Relaxed structures: Fr8Pd4SbAs3

In Fr8Pd4SbAs3, every As atom was replaced by P or Bi. Each began in the structure of Fr8Pd4SbAs3, and the atoms and the lattice relaxed within its symmetry.

Fr8Pd4SbP3 (Imm2), relaxed in PBEsol (VASP):
{"group": "Imm2", "cell": {"a": 11.239, "b": 14.049, "c": 7.365}, "sites": [["Fr", "4c", 0.1637, 0.5, 0.0147], ["Fr", "4c", 0.1699, 0, 0.9963], ["Fr", "8e", 0.1731, 0.2436, 0.3328], ["P", "2b", 0, 0.5, 0.5309], ["P", "4d", 0, 0.2666, 0.9186], ["Pd", "4d", 0, 0.1545, 0.6966], ["Pd", "4d", 0, 0.3584, 0.6651], ["Sb", "2a", 0, 0, 0.4968]]}

Fr8Pd4Bi3Sb (Imm2), relaxed in PBEsol (VASP):
{"group": "Imm2", "cell": {"a": 12.009, "b": 14.422, "c": 7.807}, "sites": [["Bi", "2b", 0, 0.5, 0.4771], ["Bi", "4d", 0, 0.2489, 0.9562], ["Fr", "4c", 0.1628, 0, 0.9697], ["Fr", "4c", 0.163, 0.5, 0.966], ["Fr", "8e", 0.1705, 0.25, 0.374], ["Pd", "4d", 0, 0.1513, 0.6694], ["Pd", "4d", 0, 0.349, 0.6726], ["Sb", "2a", 0, 0, 0.5007]]}
